Relaxed structures from a DFT study of interstitial H in amorphous Ga-Zn oxide (Ga:Zn = 2:1)

They can include metastable forms and reference structures, such as a clean host or a free molecule. Learned potentials proposed many of the starting structures, and made any amorphous part.

A periodic cell (Ga48HO96Zn24, charge -1), relaxed in r2SCAN:
169
Lattice="12.7882 0 0 0 12.7882 0 0 0 12.7882" pbc="T T T"
O 12.432 1.509 0.129
O 8.513 10.524 0.096
Ga 5.433 3.474 0.182
O 8.964 6.341 0.159
Ga 2.347 7.677 0.162
O 6.095 5.316 0.375
O 6.922 2.356 0.528
O 0.994 6.449 0.578
Zn 7.202 6.986 0.615
Zn 5.193 9.12 0.57
O 11.146 11.9 0.65
O 3.69 0.73 0.799
O 4.145 7.483 1.038
Ga 0.036 12.697 0.954
Ga 11.845 3.151 1.078
Zn 2.037 4.716 1.199
O 10.965 9.007 1.206
O 1.595 9.022 1.265
O 7.958 0.092 1.364
Ga 4.335 11.859 1.355
Zn 12.609 8.008 1.512
O 5.804 10.731 1.544
Zn 9.927 0.305 1.582
Ga 7.583 11.073 1.584
Ga 9.66 5.815 1.744
O 0.771 3.434 1.817
O 10.419 2.115 1.871
O 4.999 3.253 2.022
O 10.915 4.547 2.027
Ga 6.933 1.454 2.156
Ga 3.952 1.779 2.326
O 7.465 7.881 2.329
Zn 6.402 4.608 2.433
O 8.295 4.732 2.436
Zn 9.353 8.798 2.422
O 5.385 0.561 2.699
O 2.64 5.718 2.748
Ga 4.065 6.856 2.819
Zn 2.5 9.55 2.849
O 3.238 11.466 2.787
O 0.408 12.608 2.77
Ga 9.479 3.347 2.857
O 9.984 7.074 3.046
O 8.427 10.38 3.062
O 5.544 6 3.398
O 0.172 7.384 3.41
O 7.907 2.302 3.463
O 10.217 12.473 3.456
O 2.698 1.961 3.628
O 3.924 8.536 3.579
Zn 0.862 3.013 3.679
Ga 1.857 12.061 3.848
Ga 6.911 7.174 3.91
Ga 1.401 6.123 4.038
Ga 11.86 0.057 4.079
Ga 11.327 7.375 4.237
O 1.357 10.297 4.193
O 12.27 1.813 4.431
Ga 8.908 11.562 4.386
Zn 5.533 12.424 4.389
O 7.462 12.708 4.62
O 9.804 3.592 4.739
O 0.463 4.684 4.701
O 10.985 9.159 4.652
O 7.75 6.033 5.118
Ga 12.643 9.945 5.118
Ga 8.168 1.533 5.153
Ga 4.577 9.02 5.221
O 2.622 6.628 5.322
O 5.181 10.785 5.27
Ga 9.326 5.248 5.45
O 6.056 7.944 5.385
O 1.951 0.164 5.484
Ga 3.089 1.675 5.451
O 10.979 6.121 5.54
O 12.261 11.747 5.532
O 4.841 1.096 5.612
Ga 11.026 2.412 5.601
O 9.79 1.086 5.948
O 9.313 11.118 6.093
Zn 3.11 5.01 6.274
O 2.616 3.151 6.371
Ga 12.402 5.09 6.366
O 0.139 8.689 6.43
Zn 10.145 9.409 6.438
Zn 6.312 6.283 6.534
O 7.373 2.406 6.633
O 3.534 9 6.767
O 11.787 3.393 6.904
Zn 1.913 7.586 6.882
Ga 5.542 11.137 7.031
Ga 0.776 12.678 7.015
Ga 5.881 1.362 7.118
O 4.882 5.144 7.164
Ga 10.33 12.322 7.216
O 9.014 5.001 7.281
O 1.223 5.552 7.303
O 11.913 0.704 7.447
O 9.274 7.989 7.423
O 6.61 12.501 7.571
O 6.212 9.634 7.806
O 1.106 11.045 7.841
O 3.915 11.617 7.81
Ga 8.362 3.405 7.946
O 11.044 10.595 7.913
O 1.936 0.972 8.137
O 11.608 5.84 8.133
Ga 12.687 9.538 8.085
Ga 2.754 10.156 8.079
Zn 2.061 2.924 8.244
Ga 7.716 8.65 8.196
Ga 9.907 6.403 8.257
Zn 4.894 8.277 8.325
O 6.685 7.117 8.374
O 4.773 1.716 8.526
Ga 11.736 2.292 8.534
O 1.539 8.68 8.609
O 3.512 6.986 8.709
Ga 3.53 0.353 8.808
O 9.809 2.551 8.752
O 9.34 12.492 8.809
Ga 0.407 5.331 8.947
Ga 4.363 5.364 8.927
O 7.141 3.8 9.204
O 0.302 3.481 9.273
O 11.56 8.641 9.329
Zn 7.404 11.905 9.299
O 3.083 4.127 9.42
O 8.399 9.884 9.447
Ga 10.288 9.993 9.628
Zn 7.205 5.686 9.735
O 3.759 9.564 9.693
Ga 9.205 1.204 9.872
O 9.077 6.303 9.918
Zn 5.985 2.415 9.958
Ga 2.518 7.903 10.033
O 7.334 0.995 10.248
O 11.911 1.345 10.168
O 0.91 6.424 10.288
O 5.41 5.576 10.459
O 3.676 12.454 10.506
Zn 12.564 8.088 10.802
Ga 4.542 10.842 10.827
O 6.387 10.909 10.784
O 11.008 10.913 11.049
O 1.935 2.133 11.227
Ga 3.078 3.575 11.188
Ga 0.109 2.461 11.253
O 4.791 2.74 11.414
O 9.518 8.794 11.409
Ga 7.7 9.608 11.399
Zn 11.224 0.017 11.455
Ga 9.822 6.984 11.481
O 3.399 7.177 11.506
O 1.452 8.779 11.451
O 9.59 1.032 11.647
H 1.54 4.512 11.684
Zn 2.644 0.521 11.949
Ga 0.203 5.524 11.907
O 11.585 6.792 11.867
O 12.017 3.918 12.09
Ga 4.702 6.064 12.135
Zn 7.779 1.061 12.208
O 6.534 8.349 12.152
Zn 1.841 10.329 12.512
O 3.89 10.574 12.612
O 1.265 12.068 12.581
O 3.601 4.572 12.738
Ga 10.409 10.196 12.69

A periodic cell (Ga48HO96Zn24, charge -1), relaxed in HSE06:
169
Lattice="12.7882 0 0 0 12.7882 0 0 0 12.7882" pbc="T T T"
O 12.433 1.506 0.13
O 8.511 10.526 0.098
Ga 5.439 3.475 0.183
O 8.96 6.342 0.16
Ga 2.345 7.674 0.163
O 6.078 5.319 0.368
O 6.923 2.36 0.54
O 0.985 6.459 0.567
Zn 7.197 6.986 0.613
Zn 5.188 9.122 0.558
O 11.15 11.906 0.652
O 3.699 0.722 0.804
O 4.13 7.499 1.048
Ga 0.038 12.699 0.957
Ga 11.834 3.151 1.072
Zn 2.021 4.726 1.188
O 10.967 9.02 1.2
O 1.6 9.023 1.262
O 7.962 0.092 1.364
Ga 4.329 11.852 1.355
Zn 12.615 8.026 1.524
O 5.804 10.74 1.535
Zn 9.933 0.302 1.6
Ga 7.581 11.077 1.582
Ga 9.641 5.813 1.748
O 0.751 3.444 1.814
O 10.415 2.117 1.871
O 4.987 3.253 2.01
O 10.889 4.541 2.014
Ga 6.941 1.448 2.158
Ga 3.96 1.771 2.326
O 7.472 7.868 2.337
Zn 6.386 4.604 2.44
O 8.282 4.726 2.437
Zn 9.351 8.797 2.414
O 5.394 0.569 2.706
O 2.63 5.728 2.743
Ga 4.056 6.861 2.817
O 3.234 11.471 2.787
O 0.408 12.616 2.772
Ga 9.475 3.349 2.852
Zn 2.504 9.552 2.85
O 9.992 7.075 3.035
O 8.43 10.388 3.056
O 5.537 6.008 3.391
O 0.164 7.377 3.416
O 7.912 2.294 3.465
O 10.228 12.467 3.466
O 2.71 1.968 3.624
O 3.909 8.528 3.598
Zn 0.854 3.014 3.671
Ga 1.849 12.055 3.847
Ga 6.908 7.165 3.911
Ga 1.396 6.122 4.036
Ga 11.866 0.058 4.086
Ga 11.321 7.367 4.237
O 1.34 10.298 4.174
O 12.265 1.811 4.434
Ga 8.913 11.562 4.385
Zn 5.544 12.427 4.398
O 7.473 12.707 4.624
O 9.802 3.595 4.733
O 0.463 4.685 4.702
O 10.997 9.145 4.672
O 7.753 6.031 5.116
Ga 12.645 9.944 5.122
Ga 8.174 1.531 5.153
Ga 4.585 9.019 5.225
O 2.606 6.621 5.326
O 5.186 10.781 5.275
Ga 3.09 1.674 5.442
O 6.056 7.939 5.378
O 1.951 0.166 5.475
Ga 9.324 5.243 5.452
O 10.976 6.112 5.535
O 12.277 11.746 5.528
O 4.837 1.094 5.616
Ga 11.023 2.418 5.594
O 9.794 1.093 5.947
O 9.331 11.124 6.086
Zn 3.113 5.006 6.264
O 2.624 3.146 6.364
Ga 12.399 5.084 6.364
O 0.154 8.711 6.444
Zn 10.149 9.412 6.45
Zn 6.314 6.285 6.535
O 7.375 2.394 6.633
O 3.545 9.001 6.772
O 11.779 3.392 6.9
Zn 1.909 7.588 6.886
Ga 5.541 11.126 7.035
Ga 0.783 12.678 7.016
Ga 5.883 1.352 7.113
O 4.875 5.154 7.168
Ga 10.332 12.325 7.22
O 9.009 4.995 7.279
O 1.206 5.552 7.304
O 11.918 0.699 7.448
O 9.274 7.987 7.434
O 6.602 12.493 7.569
O 6.224 9.629 7.802
O 1.117 11.053 7.849
O 3.92 11.609 7.815
Ga 8.364 3.397 7.941
O 11.046 10.602 7.916
O 1.948 0.969 8.129
O 11.596 5.838 8.133
Ga 12.699 9.556 8.093
Ga 2.759 10.152 8.08
Zn 2.058 2.925 8.235
Ga 7.72 8.647 8.207
Ga 9.897 6.394 8.258
Zn 4.898 8.279 8.333
O 6.686 7.119 8.375
O 4.783 1.698 8.525
Ga 11.737 2.288 8.532
O 1.548 8.689 8.619
O 9.808 2.545 8.744
O 3.511 6.99 8.72
Ga 3.533 0.346 8.803
O 9.339 12.498 8.805
Ga 0.391 5.327 8.943
Ga 4.35 5.367 8.925
O 7.15 3.791 9.2
O 0.301 3.48 9.258
O 11.58 8.674 9.339
Zn 7.406 11.912 9.299
O 3.091 4.115 9.423
O 8.408 9.874 9.455
Ga 10.293 10.003 9.63
Zn 7.204 5.676 9.726
O 3.766 9.569 9.694
Ga 9.204 1.206 9.868
O 9.075 6.307 9.92
Zn 5.989 2.407 9.954
Ga 2.532 7.917 10.039
O 11.92 1.352 10.167
O 7.343 0.995 10.254
O 0.907 6.401 10.291
O 5.404 5.572 10.447
O 3.675 12.453 10.5
Zn 12.576 8.065 10.791
Ga 4.548 10.848 10.824
O 6.389 10.904 10.775
O 10.985 10.927 11.055
O 1.933 2.137 11.239
Ga 3.09 3.558 11.184
Ga 0.109 2.463 11.258
O 4.804 2.743 11.418
O 9.514 8.795 11.418
Ga 7.705 9.612 11.402
Zn 11.224 0.031 11.462
Ga 9.815 6.987 11.484
O 3.411 7.192 11.514
O 1.459 8.772 11.451
O 9.597 1.056 11.635
H 1.519 4.495 11.719
O 11.575 6.783 11.846
Ga 0.189 5.52 11.907
Zn 2.642 0.514 11.951
O 12.005 3.911 12.087
Ga 4.69 6.045 12.114
Zn 7.796 1.083 12.212
O 6.542 8.359 12.156
Zn 1.846 10.325 12.511
O 3.895 10.581 12.605
O 1.266 12.064 12.593
O 3.591 4.571 12.718
Ga 10.403 10.204 12.691

A periodic cell (Ga48HO96Zn24, charge -1), relaxed in r2SCAN:
169
Lattice="12.7882 0 0 0 12.7882 0 0 0 12.7882" pbc="T T T"
O 9.013 6.123 0.032
O 8.46 10.725 0.002
O 12.512 1.538 0.106
Ga 5.572 3.489 0.12
O 1.365 6.078 0.111
Ga 2.339 7.598 0.109
O 6.09 5.321 0.312
O 7.036 2.357 0.465
Zn 7.333 6.88 0.622
Zn 5.205 9.045 0.567
O 11.175 11.96 0.581
O 11.545 6.708 0.728
O 3.657 0.698 0.775
Ga 0.076 12.723 0.934
O 4.123 7.406 1.007
Ga 11.933 3.093 1.156
Zn 2.119 4.595 1.152
O 1.514 8.88 1.232
Ga 4.327 11.836 1.337
O 7.953 0.112 1.394
O 10.857 9.324 1.437
Zn 9.926 0.309 1.539
O 5.788 10.705 1.486
Ga 10.03 5.91 1.614
Ga 7.554 11.095 1.567
Zn 12.417 8.158 1.662
O 10.414 2.101 1.832
O 5.083 3.218 1.94
O 0.866 3.366 1.876
Ga 6.926 1.498 2.122
O 11.013 4.451 2.165
Ga 3.969 1.785 2.268
O 8.408 4.842 2.324
O 7.458 7.883 2.301
Zn 6.537 4.582 2.422
Zn 9.305 8.792 2.544
O 5.386 0.544 2.647
O 2.576 5.721 2.712
O 3.2 11.389 2.72
O 0.432 12.652 2.739
Ga 9.496 3.416 2.779
Ga 4.057 6.79 2.796
Zn 2.444 9.464 2.818
O 9.966 7.041 3.125
O 8.334 10.414 3.078
O 5.558 5.944 3.343
O 7.859 2.426 3.405
O 10.236 12.475 3.405
O 0.171 7.436 3.494
O 3.917 8.5 3.522
O 2.774 1.993 3.615
Zn 0.928 3.09 3.765
Ga 1.859 12.033 3.801
Ga 6.932 7.117 3.865
Ga 11.866 0.114 4.026
Ga 1.378 6.13 4.058
O 1.299 10.288 4.108
Ga 11.318 7.355 4.311
Ga 8.883 11.633 4.332
O 12.312 1.852 4.426
Zn 5.596 12.45 4.359
O 7.499 0.053 4.579
O 10.945 9.163 4.642
O 9.753 3.549 4.742
O 0.46 4.723 4.817
Ga 8.247 1.668 5.085
O 7.737 5.975 5.1
Ga 4.611 9.019 5.138
Ga 12.603 9.95 5.068
O 5.256 10.779 5.211
O 2.644 6.611 5.316
O 6.063 7.919 5.324
O 2.005 0.138 5.43
Ga 3.148 1.652 5.419
Ga 9.339 5.235 5.43
O 12.256 11.781 5.463
O 4.894 1.078 5.609
Ga 11.083 2.483 5.588
O 10.976 6.126 5.648
O 9.859 1.112 5.9
O 9.26 11.177 6.04
O 2.607 3.115 6.324
Zn 3.082 4.978 6.257
O 0.183 8.661 6.338
Zn 10.044 9.444 6.36
Zn 6.305 6.263 6.483
O 7.439 2.413 6.629
Ga 12.432 5.149 6.578
O 3.59 9.011 6.711
Zn 1.943 7.528 6.895
O 11.763 3.431 6.958
Ga 5.606 11.118 6.977
Ga 10.437 12.352 7.034
Ga 0.839 12.69 6.964
Ga 5.974 1.329 7.084
O 4.872 5.139 7.128
O 9.061 4.974 7.278
O 11.993 0.722 7.41
O 1.293 5.516 7.428
O 9.245 8.004 7.351
O 6.697 12.462 7.549
O 11.136 10.649 7.657
O 1.138 11.037 7.749
O 6.267 9.648 7.826
O 3.978 11.623 7.751
Ga 8.445 3.375 7.956
Ga 12.7 9.515 7.963
Ga 2.78 10.181 7.979
O 2.001 0.961 8.101
Zn 2.001 2.935 8.179
Ga 9.935 6.43 8.179
Zn 4.922 8.268 8.208
Ga 7.746 8.617 8.246
O 11.674 5.937 8.303
O 6.653 7.111 8.321
O 4.878 1.677 8.509
Ga 11.791 2.266 8.536
O 1.534 8.677 8.557
O 9.839 2.397 8.719
O 3.519 7.024 8.681
Ga 3.597 0.35 8.762
O 9.582 12.271 8.842
Ga 4.348 5.388 8.877
O 7.245 3.768 9.236
O 11.478 8.848 9.228
O 0.352 3.41 9.299
Ga 0.732 5.426 9.286
Zn 7.33 11.798 9.307
O 3.136 4.071 9.368
Ga 10.29 10.4 9.383
O 8.444 9.868 9.504
O 3.709 9.63 9.636
Zn 7.178 5.672 9.678
Ga 9.297 1.038 9.846
O 8.977 6.455 9.803
Zn 6.138 2.33 9.907
H 11.679 6.607 10.014
Ga 2.581 8.05 9.99
O 7.431 0.857 10.193
O 11.971 1.307 10.187
O 5.385 5.546 10.414
O 3.673 12.478 10.483
Ga 4.499 10.845 10.827
O 6.335 10.837 10.77
Zn 12.349 8.914 10.87
O 11.555 6.831 10.972
Ga 3.332 3.444 11.072
O 11.163 10.761 11.053
Ga 0.158 2.53 11.192
O 1.991 2.247 11.345
O 4.972 2.638 11.387
Ga 9.703 7.017 11.415
O 3.5 7.369 11.448
O 1.354 8.75 11.401
Ga 7.696 9.596 11.44
Zn 11.364 12.764 11.473
O 9.652 0.881 11.617
O 9.464 8.784 11.666
Zn 2.6 0.514 11.924
Ga 4.688 6.09 12.086
Zn 7.856 0.99 12.203
O 12.154 3.958 12.175
O 6.584 8.296 12.195
Ga 12.492 5.756 12.273
O 1.238 12.015 12.52
O 3.605 4.534 12.566
Zn 1.854 10.269 12.57
O 3.855 10.528 12.595
Ga 10.318 10.254 12.748

A periodic cell (Ga48HO96Zn24, charge -1), relaxed in HSE06:
169
Lattice="12.7882 0 0 0 12.7882 0 0 0 12.7882" pbc="T T T"
O 9.007 6.135 0.031
O 8.462 10.717 0.006
O 12.512 1.535 0.102
Ga 5.578 3.491 0.127
O 1.353 6.092 0.116
Ga 2.343 7.597 0.117
O 6.071 5.324 0.298
O 7.03 2.354 0.48
Zn 7.322 6.879 0.622
Zn 5.206 9.047 0.556
O 11.179 11.963 0.584
O 11.542 6.7 0.705
O 3.68 0.693 0.781
Ga 0.076 12.726 0.937
O 4.111 7.424 1.021
Ga 11.929 3.093 1.143
Zn 2.104 4.614 1.163
O 1.516 8.88 1.228
Ga 4.322 11.826 1.334
O 7.963 0.108 1.39
O 10.86 9.321 1.418
O 5.791 10.715 1.479
Zn 9.936 0.309 1.557
Ga 10.03 5.909 1.601
Ga 7.556 11.096 1.565
Zn 12.413 8.142 1.657
O 10.415 2.106 1.831
O 5.069 3.228 1.933
O 0.852 3.371 1.872
Ga 6.943 1.484 2.128
O 11.002 4.449 2.142
Ga 3.987 1.778 2.272
O 8.4 4.831 2.317
O 7.463 7.877 2.307
Zn 6.528 4.569 2.443
Zn 9.307 8.792 2.526
O 5.403 0.554 2.658
O 2.574 5.73 2.725
O 3.197 11.394 2.718
O 0.432 12.657 2.741
Ga 9.496 3.419 2.772
Ga 4.054 6.797 2.797
Zn 2.446 9.463 2.818
O 9.976 7.043 3.106
O 8.345 10.422 3.069
O 5.557 5.952 3.337
O 7.868 2.415 3.41
O 10.246 12.477 3.419
O 0.162 7.424 3.495
O 3.902 8.493 3.546
O 2.787 1.995 3.608
Zn 0.911 3.091 3.758
Ga 1.853 12.027 3.798
Ga 6.932 7.115 3.863
Ga 11.875 0.11 4.036
Ga 1.373 6.133 4.068
O 1.287 10.289 4.09
Ga 11.311 7.346 4.305
Ga 8.892 11.63 4.333
O 12.306 1.848 4.432
Zn 5.605 12.452 4.369
O 7.509 0.046 4.58
O 9.758 3.554 4.733
O 10.96 9.149 4.66
O 0.459 4.725 4.821
Ga 8.247 1.659 5.088
O 7.742 5.976 5.094
Ga 4.616 9.018 5.146
Ga 12.611 9.945 5.07
O 5.256 10.776 5.22
O 2.625 6.609 5.331
O 6.065 7.917 5.317
O 2.003 0.14 5.42
Ga 3.147 1.651 5.408
Ga 9.336 5.229 5.431
O 12.276 11.775 5.461
O 4.889 1.075 5.613
Ga 11.075 2.484 5.583
O 10.971 6.117 5.638
O 9.856 1.118 5.905
O 9.278 11.181 6.036
Zn 3.084 4.973 6.249
O 2.617 3.111 6.318
O 0.199 8.682 6.354
Zn 10.056 9.447 6.371
Zn 6.307 6.267 6.482
O 7.437 2.402 6.629
Ga 12.423 5.142 6.581
O 3.605 9.014 6.723
Zn 1.936 7.523 6.916
O 11.753 3.426 6.954
Ga 5.602 11.109 6.984
Ga 10.43 12.356 7.048
Ga 0.842 12.689 6.96
Ga 5.971 1.321 7.082
O 4.863 5.155 7.132
O 9.051 4.969 7.274
O 11.993 0.716 7.408
O 1.273 5.515 7.434
O 9.245 8.006 7.361
O 6.687 12.457 7.547
O 11.136 10.66 7.669
O 6.276 9.648 7.825
O 1.149 11.046 7.756
O 3.98 11.617 7.76
Ga 8.442 3.368 7.952
Ga 12.713 9.538 7.969
Ga 2.784 10.177 7.983
O 2.008 0.956 8.091
Zn 2.004 2.931 8.173
Ga 9.918 6.423 8.18
Zn 4.925 8.269 8.219
Ga 7.748 8.619 8.25
O 11.652 5.931 8.3
O 6.654 7.117 8.32
O 4.884 1.661 8.51
Ga 11.786 2.26 8.532
O 1.544 8.695 8.572
O 9.835 2.397 8.714
O 3.51 7.03 8.696
Ga 3.596 0.345 8.76
O 9.575 12.277 8.847
Ga 4.33 5.391 8.874
O 7.246 3.762 9.229
O 11.495 8.867 9.226
O 0.348 3.395 9.287
Ga 0.716 5.418 9.29
Zn 7.339 11.809 9.306
O 3.142 4.061 9.368
Ga 10.294 10.398 9.393
O 8.452 9.863 9.504
O 3.721 9.636 9.641
Zn 7.172 5.665 9.669
Ga 9.296 1.046 9.845
O 8.971 6.451 9.805
Zn 6.132 2.33 9.908
H 11.661 6.586 10.005
Ga 2.594 8.068 10.002
O 7.436 0.866 10.198
O 11.965 1.31 10.183
O 5.375 5.55 10.399
O 3.675 12.479 10.48
O 6.342 10.839 10.763
Ga 4.51 10.855 10.825
Zn 12.358 8.88 10.864
O 11.54 6.82 10.957
Ga 3.326 3.443 11.073
O 11.155 10.767 11.057
Ga 0.158 2.524 11.184
O 1.99 2.244 11.341
O 4.974 2.659 11.392
Ga 9.695 7.019 11.413
O 1.363 8.753 11.402
Ga 7.702 9.601 11.439
O 3.504 7.373 11.46
Zn 11.355 12.772 11.479
O 9.653 0.9 11.61
O 9.466 8.785 11.658
Zn 2.607 0.515 11.931
Ga 4.673 6.07 12.066
Zn 7.865 1.007 12.205
O 12.163 3.953 12.166
O 6.592 8.308 12.195
Ga 12.495 5.751 12.253
O 1.249 12.018 12.542
O 3.583 4.541 12.554
Zn 1.86 10.271 12.572
O 3.864 10.535 12.589
Ga 10.318 10.259 12.742

A periodic cell (Ga48HO96Zn24, charge -1), relaxed in r2SCAN:
169
Lattice="12.7882 0 0 0 12.7882 0 0 0 12.7882" pbc="T T T"
O 12.396 1.504 0.13
O 8.853 6.386 0.139
Ga 2.316 7.698 0.097
O 8.516 10.559 0.1
O 5.985 5.697 0.265
Zn 5.057 9.148 0.417
O 4.052 0.624 0.458
Ga 4.929 2.245 0.505
O 0.984 6.447 0.609
Zn 7.122 7.211 0.577
O 6.762 2.135 0.743
O 11.149 11.881 0.711
Ga 0.032 12.69 0.956
Ga 11.807 3.108 1.089
O 3.92 7.668 1.118
Zn 1.965 4.686 1.183
O 1.479 9.056 1.196
O 10.946 8.986 1.265
O 5.766 10.706 1.476
O 8.014 12.764 1.464
Zn 12.604 8.05 1.594
Ga 7.561 10.949 1.631
Ga 4.51 12.072 1.618
Zn 9.942 0.247 1.677
Ga 9.529 5.809 1.708
Zn 6.337 4.627 1.825
O 4.724 3.443 1.898
O 0.674 3.482 1.853
O 10.805 4.522 1.857
O 10.443 2.061 1.964
O 8.198 4.649 2.332
O 7.593 7.896 2.337
Ga 7.008 1.248 2.372
Zn 9.466 8.786 2.618
Zn 2.507 9.507 2.743
O 3.155 11.441 2.676
O 5.419 0.464 2.789
Ga 9.428 3.337 2.834
O 2.745 5.505 2.809
Ga 4.074 6.871 2.759
O 0.385 12.633 2.776
O 10.017 6.929 3.08
O 8.396 10.343 3.148
O 5.593 5.988 3.157
Ga 3.942 3.705 3.546
O 0.281 7.252 3.464
O 10.195 12.435 3.545
O 7.969 2.233 3.561
O 2.653 2.309 3.736
Zn 0.779 2.97 3.665
O 3.8 8.467 3.653
Ga 6.932 7.089 3.821
Ga 1.817 11.971 3.8
Ga 11.842 0.071 4.095
O 1.321 10.212 4.145
Ga 1.512 6.017 4.157
Ga 11.393 7.306 4.213
O 10.96 9.128 4.358
O 12.26 1.799 4.494
Ga 8.9 11.501 4.475
Zn 5.499 12.46 4.5
O 9.873 3.647 4.691
O 7.462 12.664 4.742
O 0.565 4.594 4.872
Ga 12.546 9.951 5.003
O 7.81 6.037 5.071
Ga 4.618 8.976 5.195
Ga 8.177 1.487 5.251
O 6.062 7.861 5.305
O 5.194 10.752 5.251
O 1.942 0.122 5.399
Ga 3.017 1.641 5.416
Ga 9.374 5.266 5.432
O 2.799 6.422 5.397
O 12.294 11.747 5.511
Ga 10.997 2.436 5.612
Zn 4.054 4.866 5.599
O 11.025 6.136 5.596
O 4.765 1.129 5.702
H 1.815 3.687 5.93
O 9.795 1.106 6.034
O 9.438 11.034 6.148
O 2.489 3.16 6.421
O 12.38 8.82 6.444
Ga 12.366 5.1 6.472
Zn 10.357 9.329 6.473
Zn 6.552 6.35 6.577
O 7.362 2.418 6.676
O 3.611 8.897 6.752
O 11.77 3.371 6.944
Ga 5.58 11.133 7.006
Ga 0.749 12.618 6.951
O 5.133 5.114 7.144
Zn 2.27 7.169 7.101
Ga 5.861 1.408 7.17
O 8.965 5.023 7.263
Ga 10.328 12.294 7.328
O 1.127 5.519 7.443
O 9.294 7.993 7.432
O 11.92 0.663 7.476
O 6.586 12.535 7.576
O 6.273 9.632 7.734
O 3.913 11.59 7.7
O 1.141 10.985 7.764
Ga 2.777 10.096 7.939
O 1.95 0.948 8.012
Ga 8.364 3.421 7.967
Ga 12.691 9.54 8.113
O 11.083 10.692 8.111
Ga 7.777 8.714 8.217
Zn 1.928 2.875 8.302
O 11.506 5.754 8.255
Ga 9.843 6.407 8.291
Zn 4.975 8.245 8.283
O 6.734 7.167 8.415
O 1.544 8.572 8.504
O 4.765 1.728 8.592
Ga 11.684 2.234 8.551
Ga 3.531 0.318 8.709
O 3.538 6.926 8.68
O 9.803 2.599 8.822
Ga 4.328 5.254 8.786
O 9.277 12.601 8.851
Ga 0.299 5.262 9.06
O 0.255 3.395 9.328
O 7.175 3.777 9.26
O 3.062 4.037 9.349
O 11.571 8.601 9.337
Zn 7.39 11.993 9.307
O 3.804 9.536 9.546
O 8.426 9.948 9.457
Ga 10.319 9.965 9.721
Zn 7.152 5.673 9.779
O 9.011 6.315 9.946
Ga 9.169 1.279 9.968
Ga 2.647 8.021 10.005
Zn 6.009 2.444 10.055
O 11.858 1.291 10.197
O 5.322 5.411 10.327
O 7.32 1.027 10.381
O 3.584 12.381 10.374
O 0.866 6.18 10.492
O 6.367 10.994 10.701
Zn 12.595 8.028 10.767
Ga 4.531 10.829 10.754
Ga 3.166 3.451 11.082
O 11.05 10.894 11.132
Ga 0.112 2.38 11.242
O 1.936 2.117 11.261
O 1.46 8.759 11.363
O 9.513 8.851 11.391
Ga 7.689 9.729 11.364
O 4.78 2.692 11.513
Ga 9.718 7.043 11.495
O 3.498 7.282 11.478
Zn 11.156 12.781 11.508
O 9.579 1.096 11.741
Zn 2.675 0.418 11.889
O 11.48 6.911 11.925
Ga 4.581 5.868 11.967
O 12.237 3.921 12.112
Ga 12.779 5.639 12.054
O 6.514 8.509 12.065
Zn 7.78 0.989 12.351
O 3.113 4.716 12.411
O 3.814 10.427 12.402
Zn 1.848 10.34 12.472
O 1.256 12.087 12.574
Ga 10.401 10.175 12.753
